Relaxed structures from a DFT study of an interstitial N2 molecule in amorphous In-Ga oxide (In:Ga = 3:1)

They can include metastable forms and reference structures, such as a clean host or a free molecule. Learned potentials proposed many of the starting structures, and made any amorphous part.

A periodic cell (Ga18In54N2O108), relaxed in r2SCAN:
182
Lattice="13.2629 0 0 0 13.2629 0 0 0 13.2629" pbc="T T T"
O 4.291 10.163 0.113
O 9.097 1.153 0.238
O 1.521 1.4 0.193
O 8.936 5.851 0.169
Ga 7.325 1.516 0.496
O 4.81 7.651 0.492
O 10.644 8.767 0.484
O 4.106 12.807 0.792
O 0.643 4.179 0.925
O 12.335 11.7 0.972
In 7.438 4.779 1.132
In 11.936 5.038 1.107
O 7.721 9.04 1.062
In 2.528 10.786 1.129
O 9.471 11.347 1.127
O 0.991 9.249 1.154
In 10.394 2.239 1.425
In 3.963 6.078 1.53
O 1.94 6.665 1.63
In 9.246 7.559 1.598
O 2.946 2.942 1.72
In 5.494 9.295 1.699
O 6.343 11.391 1.662
O 5.531 4.755 1.849
In 11.204 10.186 1.973
O 6.592 1.373 2.19
O 8.709 3.517 2.246
O 10.78 6.285 2.301
O 1.542 12.253 2.287
In 1.744 1.296 2.37
O 11.607 3.477 2.427
In 8.123 10.649 2.641
In 5.277 12.984 2.59
In 4.662 3.146 2.835
In 1.39 4.644 2.806
O 7.927 6.305 2.766
In 0.59 7.862 2.8
O 13.03 0.873 2.996
O 3.578 10.281 3.009
Ga 13.021 12.298 2.958
O 4.628 7.618 3.13
O 9.662 9.166 3.106
O 9.959 1.32 3.27
O 3.515 0.606 3.418
O 11.302 11.78 3.391
O 3.376 4.887 3.534
O 12.469 9.254 3.529
In 9.664 5.076 3.577
O 6.634 9.357 3.606
O 0.073 6.018 3.68
In 7.931 2.208 3.821
O 1.023 3.007 4.04
In 6.551 7.188 4.008
In 2.716 11.989 4.095
Ga 10.045 12.924 4.078
In 12.147 2.339 4.231
Ga 3.521 8.706 4.177
O 8.476 12.007 4.185
O 5.776 2.558 4.438
O 1.695 8.62 4.404
O 5.632 12.065 4.469
O 0.575 11.682 4.686
In 10.817 8.729 4.805
O 11.073 4.103 4.921
O 8.347 4.018 4.972
O 5.772 5.46 5.029
O 10.051 6.72 5.092
Ga 5.978 10.33 5.051
Ga 3.935 5.362 5.215
Ga 0.311 9.874 5.219
In 12.246 5.793 5.537
O 10.986 0.266 5.579
O 8.309 1.193 5.583
O 4.463 9.434 5.605
O 3.458 7.043 5.775
In 7.104 12.79 5.904
O 6.949 7.744 5.981
O 12.611 7.826 5.971
O 2.741 1.471 6.053
In 1.479 3.16 6.122
Ga 6.947 4.557 6.087
O 11.918 10.354 6.067
O 3.001 11.869 6.075
In 4.766 1.995 6.166
O 12.737 2.406 6.289
O 3.6 3.983 6.403
O 9.546 9.245 6.427
O 0.944 5.28 6.546
In 1.45 7.447 6.489
O 6.993 10.681 6.544
In 9.857 4.057 6.64
In 12.331 12.319 6.703
In 8.818 7.22 6.756
O 1.352 9.538 6.814
O 5.517 0.301 7.02
Ga 9.721 0.756 6.953
In 5.118 7.824 6.991
Ga 2.444 0.04 7.067
O 6.269 3.264 7.232
O 8.181 5.246 7.331
Ga 8.7 10.677 7.312
O 8.715 12.524 7.338
O 11.245 5.381 7.396
In 3.065 10.421 7.559
O 0.674 0.086 7.694
O 9.434 2.423 7.82
In 11.442 9.349 7.927
O 5.304 6.047 8.023
O 11.194 0.286 8.191
In 12.623 1.929 8.294
O 1.226 3.102 8.323
O 4.642 9.355 8.327
In 4.574 4.095 8.369
Ga 1.299 5.117 8.493
O 1.929 6.944 8.471
O 10.018 7.564 8.467
O 12.484 11.139 8.64
O 3.101 12.42 8.586
O 4.071 2.031 8.775
O 9.752 10.443 8.848
In 7.684 2.996 8.908
Ga 11.584 6.355 8.933
In 5.011 0.057 9.045
O 12.524 7.991 9.066
O 7.138 8.434 9.152
O 6.464 11.704 9.316
O 12.993 5.148 9.41
Ga 6.042 9.916 9.45
In 0.954 12.175 9.509
O 1.941 10.241 9.564
O 2.927 4.627 9.654
O 6.705 1.307 9.831
In 6.261 6.262 9.818
Ga 8.81 7.945 9.806
In 10.914 11.999 9.844
In 2.438 2.515 10.022
O 6.069 4.076 9.985
In 1.167 8.231 9.96
O 8.234 6.207 10.238
O 12.161 2.185 10.292
O 1.727 0.636 10.626
O 8.929 3.327 10.604
In 7.633 12.859 10.713
O 11.068 6.182 10.764
O 9.643 0.112 10.901
O 4.589 6.686 11.002
O 5.156 9.606 11.036
O 12.765 12.547 11.032
Ga 3.091 5.615 11.242
In 3.268 10.623 11.163
O 4.375 12.442 11.155
O 1.395 6.389 11.3
O 9.527 8.593 11.306
In 10.37 2.083 11.353
In 5.772 2.509 11.443
In 12.918 4.905 11.462
O 1.106 3.334 11.609
In 9.432 5.112 11.57
O 2.645 8.623 11.745
O 13.189 8.979 11.681
O 3.75 2.289 11.814
In 0.081 1.295 11.86
In 11.396 7.942 11.945
O 10.784 11.032 11.874
O 7.482 11.221 11.975
Ga 4.44 8.24 12.071
N 7.093 7.792 12.216
In 3.056 0.332 12.414
O 6.478 0.554 12.429
In 13.032 10.936 12.422
O 11.123 3.99 12.529
O 1.853 11.55 12.483
N 6.84 6.791 12.587
In 8.957 9.995 12.743
O 3.263 4.915 12.941
In 5.67 11.796 12.894
O 11.566 1.222 13.006
O 6.964 3.194 13.034
O 12.609 6.519 13.036
In 1.226 7.631 13.058
In 10.482 12.689 13.153
Ga 2.135 3.388 13.256

A periodic cell (Ga18In54N2O108), relaxed in HSE06:
182
Lattice="13.2629 0 0 0 13.2629 0 0 0 13.2629" pbc="T T T"
Ga 2.096 3.396 0.036
O 8.908 5.844 0.14
O 4.22 10.292 0.142
O 9.136 1.187 0.179
O 1.535 1.394 0.183
Ga 7.361 1.507 0.48
O 4.74 7.741 0.486
O 10.636 8.774 0.473
O 12.286 11.66 0.834
O 4.2 13.019 0.775
O 0.645 4.21 0.956
O 7.727 9.047 1.037
In 7.453 4.765 1.133
In 11.924 5.009 1.104
In 2.407 10.688 1.142
O 9.465 11.36 1.097
O 0.927 9.175 1.157
In 10.385 2.214 1.441
In 3.968 6.13 1.516
O 1.949 6.67 1.646
In 9.244 7.568 1.575
In 5.454 9.357 1.685
O 6.324 11.394 1.659
O 2.92 2.909 1.773
O 5.528 4.795 1.814
In 11.239 10.21 1.936
O 6.72 1.3 2.191
O 8.73 3.53 2.25
In 1.841 1.148 2.296
O 10.741 6.24 2.257
O 11.657 3.41 2.393
O 1.498 12.14 2.355
In 8.128 10.64 2.598
In 5.309 13.023 2.596
In 4.628 3.259 2.85
In 1.396 4.673 2.823
O 7.933 6.317 2.763
In 0.584 7.868 2.834
O 3.57 10.22 2.984
O 4.642 7.595 3.125
O 9.689 9.187 3.064
O 13.204 0.878 3.166
O 9.942 1.287 3.247
Ga 13.081 12.314 3.22
O 11.34 11.822 3.336
O 3.494 0.471 3.435
O 3.381 4.926 3.545
O 12.466 9.28 3.529
In 9.646 5.106 3.589
O 0.041 6.034 3.647
O 6.637 9.347 3.567
In 7.947 2.198 3.8
In 6.551 7.192 3.99
In 2.768 11.878 4.12
Ga 10.039 12.909 4.07
In 12.243 2.432 4.233
O 0.995 3.178 4.16
Ga 3.539 8.662 4.186
O 8.506 11.943 4.173
O 5.726 2.507 4.372
O 1.719 8.617 4.407
O 5.655 12.053 4.448
In 10.804 8.792 4.783
O 0.602 11.626 4.826
O 11.085 4.151 4.902
O 8.359 4.003 4.961
O 5.792 5.442 5.011
Ga 6.008 10.319 5.019
O 10.097 6.774 5.072
Ga 3.96 5.368 5.234
Ga 0.304 9.772 5.302
O 8.31 1.156 5.533
In 12.266 5.841 5.519
O 10.974 0.189 5.589
O 4.511 9.407 5.573
O 3.483 7.041 5.799
O 12.723 7.861 5.905
In 7.092 12.786 5.89
O 6.968 7.714 5.964
O 2.743 1.496 6.076
Ga 6.979 4.572 6.085
O 11.909 10.326 6.106
O 3.041 11.849 6.096
In 4.766 2.015 6.15
In 1.472 3.178 6.187
O 12.704 2.427 6.324
O 3.617 3.991 6.413
O 9.538 9.255 6.411
O 7 10.683 6.519
In 9.895 4.069 6.63
O 0.946 5.302 6.6
In 1.5 7.426 6.552
In 8.852 7.234 6.731
In 12.331 12.295 6.726
Ga 9.717 0.745 6.928
O 1.413 9.502 6.857
Ga 2.442 0.034 7.04
O 5.526 0.333 7
In 5.159 7.839 6.992
O 6.286 3.28 7.219
O 8.228 5.273 7.286
Ga 8.699 10.696 7.282
O 8.685 12.541 7.333
O 11.244 5.444 7.364
In 3.07 10.438 7.615
O 0.677 0.076 7.687
O 9.414 2.43 7.763
O 5.306 6.054 8.028
In 11.406 9.377 7.972
O 11.188 0.29 8.177
In 12.615 1.912 8.306
O 4.654 9.361 8.309
O 1.206 3.101 8.358
In 4.588 4.091 8.37
Ga 1.283 5.123 8.536
O 1.927 6.942 8.537
O 9.99 7.591 8.475
O 12.481 11.153 8.646
O 3.098 12.444 8.579
O 4.072 2.041 8.764
O 9.748 10.484 8.817
In 7.692 2.958 8.9
Ga 11.574 6.376 8.93
In 5.012 0.071 9.017
O 12.531 7.997 9.015
O 7.107 8.437 9.191
O 6.426 11.704 9.328
O 12.962 5.15 9.423
Ga 6.013 9.917 9.482
In 0.964 12.19 9.502
O 1.944 10.267 9.618
O 2.928 4.612 9.653
O 6.7 1.299 9.816
In 6.246 6.244 9.82
Ga 8.78 7.932 9.822
In 10.895 12.039 9.819
In 2.451 2.51 10.022
O 6.087 4.061 9.968
In 1.146 8.247 9.977
O 12.147 2.17 10.293
O 8.203 6.206 10.26
O 1.725 0.645 10.632
O 8.948 3.325 10.582
O 11.035 6.201 10.75
In 7.625 12.846 10.704
O 9.61 0.144 10.832
O 4.575 6.627 11.017
O 5.097 9.579 11.044
O 12.763 12.556 10.994
O 4.355 12.436 11.166
Ga 3.065 5.566 11.258
O 1.384 6.362 11.315
O 9.506 8.599 11.308
In 3.245 10.629 11.253
In 10.36 2.068 11.366
In 5.797 2.503 11.436
In 12.898 4.889 11.46
O 1.102 3.331 11.63
In 9.427 5.102 11.558
O 13.149 8.953 11.66
In 0.081 1.292 11.847
O 3.783 2.29 11.765
O 2.604 8.606 11.775
O 10.724 11.067 11.8
In 11.361 7.924 11.963
Ga 4.397 8.189 12.022
O 7.432 11.219 11.969
N 7.051 7.741 12.225
In 12.993 10.922 12.329
In 3.081 0.361 12.392
O 6.525 0.569 12.395
O 11.129 3.998 12.511
O 1.805 11.544 12.522
N 6.782 6.778 12.658
In 8.938 10.02 12.721
In 5.655 11.864 12.912
O 11.586 1.217 12.993
O 6.955 3.186 13.047
O 3.248 4.895 12.966
O 12.584 6.49 13.024
In 1.191 7.575 13.069
In 10.531 12.673 13.15

A periodic cell (Ga18In54O108), relaxed in r2SCAN:
180
Lattice="13.2629 0 0 0 13.2629 0 0 0 13.2629" pbc="T T T"
O 8.568 6.029 0.046
O 9.069 1.17 0.222
O 1.51 1.367 0.185
O 4.329 9.996 0.181
O 5.202 7.452 0.416
Ga 7.29 1.499 0.502
O 10.633 8.759 0.488
O 4.05 12.669 0.789
O 0.675 4.193 0.905
O 7.72 9.06 0.994
O 12.323 11.699 0.98
In 7.343 4.801 1.124
O 0.994 9.256 1.145
O 9.466 11.36 1.127
In 12.014 5.071 1.219
In 2.57 10.784 1.152
In 10.342 2.312 1.393
In 4.014 6.08 1.47
In 9.144 7.553 1.527
O 2.016 6.695 1.61
O 2.91 2.938 1.726
In 5.63 9.18 1.654
O 6.35 11.373 1.652
O 5.473 4.686 1.886
In 11.189 10.173 1.969
O 6.553 1.351 2.196
O 8.662 3.552 2.231
O 10.626 6.228 2.201
O 1.513 12.247 2.297
In 1.706 1.279 2.352
O 11.648 3.428 2.412
In 8.127 10.67 2.644
In 5.255 12.934 2.581
In 1.438 4.628 2.791
O 7.86 6.321 2.781
In 0.602 7.869 2.772
In 4.612 3.081 2.876
O 13.029 0.849 3.05
Ga 13.001 12.276 2.981
O 4.62 7.652 3.08
O 9.632 9.161 3.086
O 3.534 10.34 3.06
O 9.915 1.329 3.234
O 3.508 0.62 3.383
O 11.276 11.768 3.399
O 13.227 5.982 3.486
O 12.456 9.244 3.513
O 3.372 4.859 3.582
In 9.576 5.114 3.591
O 6.652 9.349 3.61
In 7.907 2.209 3.813
O 1 3.024 4.048
In 6.514 7.188 4.05
Ga 3.522 8.75 4.142
In 2.669 12.019 4.114
Ga 10.032 12.945 4.064
In 12.132 2.35 4.227
O 8.47 12.014 4.193
O 1.706 8.569 4.394
O 5.764 2.543 4.467
O 5.632 12.063 4.471
O 0.543 11.647 4.716
In 10.78 8.759 4.796
O 11.045 4.129 4.889
O 8.331 4.009 4.987
Ga 5.972 10.328 5.047
O 5.767 5.452 5.066
O 10.04 6.746 5.083
Ga 0.287 9.81 5.228
Ga 3.932 5.34 5.253
In 12.236 5.803 5.48
O 10.981 0.271 5.569
O 8.304 1.197 5.58
O 4.468 9.413 5.603
O 3.478 7.02 5.818
O 12.666 7.819 5.877
In 7.095 12.795 5.902
O 6.946 7.737 6.011
O 2.727 1.464 6.055
In 1.458 3.152 6.122
Ga 6.947 4.549 6.117
O 11.9 10.319 6.084
O 2.995 11.878 6.085
In 4.755 1.997 6.201
O 12.696 2.433 6.299
O 3.589 3.967 6.447
O 0.916 5.271 6.517
In 1.472 7.422 6.486
O 9.533 9.24 6.456
O 6.975 10.684 6.547
In 9.874 4.048 6.642
In 12.327 12.301 6.682
In 8.818 7.21 6.778
O 1.361 9.512 6.81
Ga 9.713 0.752 6.947
O 5.506 0.295 7.032
In 5.122 7.82 7.031
Ga 2.431 0.04 7.085
O 6.263 3.262 7.263
Ga 8.672 10.677 7.331
O 8.704 12.524 7.335
O 8.195 5.231 7.352
O 11.236 5.423 7.367
In 3.061 10.413 7.549
O 0.658 0.08 7.699
O 9.434 2.419 7.825
In 11.396 9.359 7.962
O 5.318 6.048 8.073
O 11.187 0.27 8.18
In 12.596 1.92 8.298
O 1.204 3.098 8.325
In 4.568 4.101 8.401
O 4.626 9.363 8.356
Ga 1.254 5.094 8.496
O 1.904 6.905 8.473
O 9.988 7.553 8.506
O 12.471 11.135 8.646
O 3.083 12.404 8.599
O 4.058 2.02 8.801
In 7.682 2.997 8.928
Ga 11.553 6.342 8.947
O 9.726 10.456 8.872
O 12.503 7.977 9.044
In 5 0.046 9.054
O 7.141 8.475 9.123
O 6.458 11.718 9.323
O 12.953 5.127 9.43
Ga 6.044 9.931 9.46
In 0.949 12.153 9.512
O 1.929 10.201 9.569
O 2.907 4.616 9.668
Ga 8.775 7.976 9.833
O 6.69 1.312 9.853
In 6.246 6.251 9.89
In 1.139 8.204 9.946
In 10.907 12.017 9.854
In 2.415 2.51 10.031
O 6.055 4.065 10.013
O 12.131 2.183 10.299
O 8.181 6.28 10.346
O 1.716 0.623 10.623
O 8.925 3.374 10.604
In 7.622 12.875 10.734
O 11.047 6.17 10.797
O 9.631 0.132 10.895
O 4.594 6.68 11.03
O 12.773 12.531 11.043
O 5.219 9.595 11.079
Ga 3.077 5.634 11.235
In 3.27 10.537 11.153
O 4.355 12.375 11.168
O 1.369 6.388 11.29
O 9.516 8.603 11.325
In 10.338 2.107 11.37
In 5.733 2.499 11.458
In 12.88 4.9 11.5
O 1.075 3.324 11.612
In 9.376 5.146 11.636
O 13.193 8.969 11.675
O 2.726 8.556 11.787
In 0.062 1.286 11.855
O 3.71 2.261 11.851
O 10.784 11.053 11.883
In 11.389 7.937 11.963
O 7.482 11.219 11.962
Ga 4.555 8.212 12.143
In 3.031 0.274 12.407
In 13.039 10.923 12.444
O 6.425 0.524 12.452
O 1.872 11.489 12.483
O 11.028 4.013 12.619
In 8.97 10.018 12.732
O 3.271 4.903 12.918
In 5.66 11.718 12.886
O 11.552 1.242 13.004
O 6.926 3.176 13.04
In 1.237 7.635 13.049
O 12.614 6.52 13.066
Ga 2.153 3.365 13.234
In 10.489 12.709 13.176
